Relaxed structures: Fm-3m Co2MnGe(100) on P21/c Ca3WO6(001)

2 cells of Co2MnGe(100) on 1 of Ca3WO6(001), with [010] along [100]; the film is strained by +2.5% and −2.7% in the plane and +0.1% along its normal. The learned potential PET-MAD placed the film on the substrate, for up to three pairs of terminations. DFT then relaxed up to 6 Å on each side of the interface, with the rest of the substrate held and the rest of the film rigid, and the same atoms of each slab alone.

The interface (15 Ca, 20 Co, 10 Ge, 10 Mn, 30 O and 5 W atoms), relaxed in r2SCAN+rVV10:
90
Lattice="5.5181 0 0 0 5.8114 0 0 0 48" pbc="T T F"
O 0.948 4.418 7.179
O 1.636 1.131 7.709
Ca 2.792 3.073 7.748
W 0.288 5.799 8.148
O 4.601 1.487 8.342
O 4.194 4.713 8.454
Ca 3.065 0.414 9.809
O 0.895 5.412 9.819
Ca 5.452 3.156 9.868
O 2.243 2.666 10.053
O 3.798 4.499 11.348
O 4.402 1.844 11.428
W 2.839 2.919 11.863
Ca 0.091 5.791 11.937
O 1.284 3.922 12.284
O 1.936 1.302 12.447
O 3.485 3.217 13.675
Ca 0.178 2.558 13.824
Ca 2.752 5.464 13.92
O 4.964 0.311 14.069
O 0.994 4.208 15.297
O 1.647 1.016 15.459
W 0.073 0 15.864
Ca 2.833 2.906 15.864
O 4.019 4.796 16.268
O 4.671 1.604 16.43
O 0.702 5.5 17.659
Ca 2.913 0.348 17.807
Ca 5.487 3.253 17.904
O 2.18 2.595 18.052
O 3.729 4.51 19.281
O 4.381 1.89 19.443
Ca 0.049 0 19.847
W 2.808 2.906 19.847
O 1.235 3.922 20.252
O 1.887 1.302 20.414
O 3.436 3.217 21.634
Ca 0.113 2.546 21.783
Ca 2.694 5.455 21.9
O 4.922 0.281 22.009
O 0.869 4.146 23.382
O 1.565 0.967 23.486
Ca 2.796 2.901 23.822
W 5.452 5.803 23.84
O 3.826 4.861 24.106
O 4.607 1.634 24.301
Ca 2.666 0.394 25.59
Ca 0.163 3.183 25.61
O 0.368 5.51 25.707
O 2.287 2.583 25.978
Mn 2.598 2.671 27.937
Mn 5.447 5.581 27.983
Ge 5.363 2.581 28.407
Ge 2.654 5.486 28.392
Co 1.262 1.158 29.662
Co 4 1.152 29.665
Co 1.24 4.067 29.655
Co 4.02 4.064 29.666
Ge 2.628 2.616 31.069
Mn 5.391 2.607 31.099
Mn 2.627 5.512 31.1
Ge 5.391 5.521 31.076
Co 1.249 1.156 32.501
Co 4.006 1.156 32.501
Co 1.248 4.06 32.505
Co 4.007 4.059 32.502
Mn 2.625 2.611 33.916
Ge 5.384 2.611 33.916
Ge 2.625 5.517 33.916
Mn 5.384 5.517 33.916
Co 1.246 1.158 35.334
Co 4.005 1.158 35.334
Co 1.246 4.064 35.334
Co 4.005 4.064 35.334
Ge 2.625 2.611 36.753
Mn 5.384 2.611 36.753
Mn 2.625 5.517 36.753
Ge 5.384 5.517 36.753
Co 1.246 1.158 38.171
Co 4.005 1.158 38.171
Co 1.246 4.064 38.171
Co 4.005 4.064 38.171
Mn 2.625 2.611 39.59
Ge 5.384 2.611 39.59
Ge 2.625 5.517 39.59
Mn 5.384 5.517 39.59
Co 1.246 1.158 41.008
Co 4.005 1.158 41.008
Co 1.246 4.064 41.008
Co 4.005 4.064 41.008

The strained slab of Fm-3m Co2MnGe(100) alone (20 Co, 10 Ge and 10 Mn atoms), relaxed in r2SCAN+rVV10:
40
Lattice="5.5181 0 0 0 5.8114 0 0 0 25.92" pbc="T T F"
Mn 2.402 2.366 6.492
Mn 5.161 5.271 6.492
Ge 5.16 2.366 6.629
Ge 2.401 5.271 6.629
Co 1.022 0.913 7.965
Co 3.781 0.913 7.965
Co 1.022 3.818 7.965
Co 3.782 3.819 7.965
Ge 2.402 2.366 9.422
Mn 5.161 2.366 9.407
Mn 2.402 5.271 9.407
Ge 5.161 5.272 9.422
Co 1.022 0.913 10.828
Co 3.781 0.913 10.829
Co 1.022 3.819 10.829
Co 3.781 3.819 10.828
Mn 2.402 2.366 12.251
Ge 5.161 2.366 12.251
Ge 2.402 5.271 12.251
Mn 5.161 5.271 12.251
Co 1.022 0.913 13.669
Co 3.781 0.913 13.669
Co 1.022 3.818 13.669
Co 3.781 3.818 13.669
Ge 2.402 2.366 15.088
Mn 5.161 2.366 15.088
Mn 2.402 5.271 15.088
Ge 5.161 5.271 15.088
Co 1.022 0.913 16.506
Co 3.781 0.913 16.506
Co 1.022 3.818 16.506
Co 3.781 3.818 16.506
Mn 2.402 2.366 17.925
Ge 5.161 2.366 17.925
Ge 2.402 5.271 17.925
Mn 5.161 5.271 17.925
Co 1.022 0.913 19.343
Co 3.781 0.913 19.343
Co 1.022 3.818 19.343
Co 3.781 3.818 19.343

The interface (15 Ca, 20 Co, 10 Ge, 10 Mn, 30 O and 5 W atoms), relaxed in r2SCAN+rVV10:
90
Lattice="5.5181 0 0 0 5.8114 0 0 0 48" pbc="T T F"
O 0.948 4.418 7.32
O 1.636 1.131 7.85
Ca 2.792 3.073 7.889
W 0.288 5.799 8.289
O 4.601 1.487 8.483
O 4.194 4.713 8.595
Ca 3.065 0.414 9.95
Ca 5.452 3.156 10.009
O 0.895 5.412 9.96
O 2.243 2.666 10.194
O 3.798 4.499 11.489
O 4.402 1.844 11.569
W 2.839 2.919 12.004
Ca 0.091 5.791 12.078
O 1.284 3.922 12.425
O 1.936 1.302 12.588
O 3.485 3.217 13.816
Ca 0.178 2.558 13.965
Ca 2.752 5.464 14.061
O 4.964 0.311 14.21
O 0.994 4.208 15.438
O 1.647 1.016 15.6
W 0.073 0 16.005
Ca 2.833 2.906 16.005
O 4.019 4.796 16.409
O 4.671 1.604 16.571
O 0.702 5.5 17.8
Ca 2.913 0.348 17.948
Ca 5.487 3.253 18.045
O 2.18 2.595 18.193
O 3.729 4.51 19.422
O 4.381 1.89 19.584
Ca 0.049 0 19.988
W 2.808 2.906 19.988
O 1.235 3.922 20.392
O 1.887 1.302 20.555
O 3.43 3.219 21.781
Ca 0.114 2.558 21.91
Ca 2.72 5.465 22.005
O 4.93 0.297 22.171
O 0.919 4.173 23.427
O 1.623 0.996 23.556
W 0.039 0.015 23.98
Ca 2.754 2.935 23.99
O 3.988 4.78 24.39
O 4.596 1.598 24.487
Ca 2.826 0.443 25.744
Ca 5.477 3.305 25.735
O 0.656 5.516 25.778
O 2.043 2.536 26.112
Co 0.826 5.462 27.839
Co 1.476 2.329 27.902
Co 3.804 2.582 28.127
Co 3.998 5.41 28.189
Ge 2.535 0.99 29.545
Mn 5.308 1.151 29.473
Ge 5.316 3.897 29.479
Mn 2.47 4.038 29.47
Co 1.167 2.531 30.925
Co 3.893 2.556 30.919
Co 1.105 5.432 30.924
Co 3.916 5.432 30.929
Mn 2.522 1.073 32.333
Ge 5.272 1.085 32.339
Ge 2.525 3.992 32.343
Mn 5.281 3.979 32.337
Co 1.142 2.529 33.758
Co 3.901 2.529 33.758
Co 1.142 5.434 33.758
Co 3.901 5.434 33.758
Ge 2.521 1.076 35.176
Mn 5.28 1.076 35.176
Mn 2.521 3.982 35.176
Ge 5.28 3.982 35.176
Co 1.142 2.529 36.595
Co 3.901 2.529 36.595
Co 1.142 5.434 36.595
Co 3.901 5.434 36.595
Mn 2.521 1.076 38.013
Ge 5.28 1.076 38.013
Ge 2.521 3.982 38.013
Mn 5.28 3.982 38.013
Co 1.142 2.529 39.432
Co 3.901 2.529 39.432
Co 1.142 5.434 39.432
Co 3.901 5.434 39.432
Ge 2.521 1.076 40.85
Mn 5.28 1.076 40.85
Mn 2.521 3.982 40.85
Ge 5.28 3.982 40.85

The strained slab of Fm-3m Co2MnGe(100) alone (20 Co, 10 Ge and 10 Mn atoms), relaxed in r2SCAN+rVV10:
40
Lattice="5.5181 0 0 0 5.8114 0 0 0 25.92" pbc="T T F"
Co 1.26 2.246 6.444
Co 4.019 2.244 6.444
Co 1.26 5.15 6.444
Co 4.019 5.151 6.444
Ge 2.639 0.792 7.989
Mn 5.399 0.792 8
Mn 2.64 3.698 8
Ge 5.398 3.698 7.989
Co 1.26 2.245 9.406
Co 4.019 2.245 9.407
Co 1.26 5.151 9.407
Co 4.019 5.151 9.406
Mn 2.639 0.792 10.829
Ge 5.399 0.792 10.839
Ge 2.639 3.698 10.839
Mn 5.399 3.698 10.829
Co 1.26 2.245 12.251
Co 4.019 2.245 12.251
Co 1.26 5.151 12.251
Co 4.019 5.151 12.251
Ge 2.639 0.792 13.669
Mn 5.399 0.792 13.669
Mn 2.639 3.698 13.669
Ge 5.399 3.698 13.669
Co 1.26 2.245 15.088
Co 4.019 2.245 15.088
Co 1.26 5.151 15.088
Co 4.019 5.151 15.088
Mn 2.639 0.792 16.506
Ge 5.399 0.792 16.506
Ge 2.639 3.698 16.506
Mn 5.399 3.698 16.506
Co 1.26 2.245 17.925
Co 4.019 2.245 17.925
Co 1.26 5.151 17.925
Co 4.019 5.151 17.925
Ge 2.639 0.792 19.343
Mn 5.399 0.792 19.343
Mn 2.639 3.698 19.343
Ge 5.399 3.698 19.343

The interface (15 Ca, 20 Co, 10 Ge, 10 Mn, 30 O and 5 W atoms), relaxed in r2SCAN+rVV10:
90
Lattice="5.5181 0 0 0 5.8114 0 0 0 46.08" pbc="T T F"
O 0.672 5.48 6.569
Ca 2.68 0.311 6.909
O 2.389 2.595 6.89
Ca 0.253 3.37 6.933
O 3.769 4.553 8.184
O 4.558 1.985 8.367
Ca 0.073 0.022 8.696
W 2.929 2.909 8.691
O 1.299 3.881 9.073
O 2.031 1.234 9.173
O 3.476 3.202 10.519
Ca 0.183 2.562 10.645
Ca 2.757 5.456 10.743
O 4.964 0.319 10.903
O 0.994 4.208 12.121
O 1.647 1.016 12.283
W 0.073 0 12.687
Ca 2.833 2.906 12.687
O 4.019 4.796 13.091
O 4.671 1.604 13.254
O 0.702 5.5 14.482
Ca 2.913 0.348 14.63
Ca 5.487 3.253 14.727
O 2.18 2.595 14.876
O 3.729 4.51 16.104
O 4.381 1.89 16.266
Ca 0.049 0 16.671
W 2.808 2.906 16.671
O 1.235 3.922 17.075
O 1.887 1.302 17.237
O 3.436 3.217 18.465
Ca 0.129 2.558 18.614
Ca 2.703 5.464 18.711
O 4.915 0.311 18.859
O 0.945 4.208 20.088
O 1.581 1.026 20.238
W 0.022 5.795 20.647
Ca 2.775 2.908 20.667
O 3.958 4.801 21.029
O 4.608 1.587 21.252
O 0.67 5.479 22.436
Ca 2.877 0.389 22.564
Ca 5.426 3.196 22.743
O 2.074 2.533 22.846
O 3.738 4.461 23.901
O 4.139 1.751 24.337
Ca 0.032 0.054 24.551
W 2.715 3.098 24.607
O 0.998 3.852 24.899
O 1.793 1.299 25.367
Mn 3.633 1.451 26.569
Mn 1.015 4.079 26.882
Ge 3.659 4.127 27.026
Ge 0.987 1.272 27.133
Co 5.06 5.62 28.24
Co 5.067 2.683 28.356
Co 2.338 5.616 28.394
Co 2.328 2.672 28.456
Mn 0.926 1.221 29.824
Ge 3.719 1.224 29.795
Ge 0.932 4.163 29.766
Mn 3.719 4.16 29.792
Co 2.324 2.696 31.206
Co 5.085 2.698 31.206
Co 2.325 5.593 31.215
Co 5.083 5.59 31.214
Ge 0.945 1.238 32.631
Mn 3.704 1.238 32.631
Mn 0.945 4.144 32.631
Ge 3.704 4.144 32.631
Co 2.325 2.691 34.05
Co 5.084 2.691 34.05
Co 2.325 5.597 34.05
Co 5.084 5.597 34.05
Mn 0.945 1.238 35.468
Ge 3.704 1.238 35.468
Ge 0.945 4.144 35.468
Mn 3.704 4.144 35.468
Co 2.325 2.691 36.886
Co 5.084 2.691 36.886
Co 2.325 5.597 36.886
Co 5.084 5.597 36.886
Ge 0.945 1.238 38.305
Mn 3.704 1.238 38.305
Mn 0.945 4.144 38.305
Ge 3.704 4.144 38.305
Co 2.325 2.691 39.724
Co 5.084 2.691 39.724
Co 2.325 5.597 39.724
Co 5.084 5.597 39.724
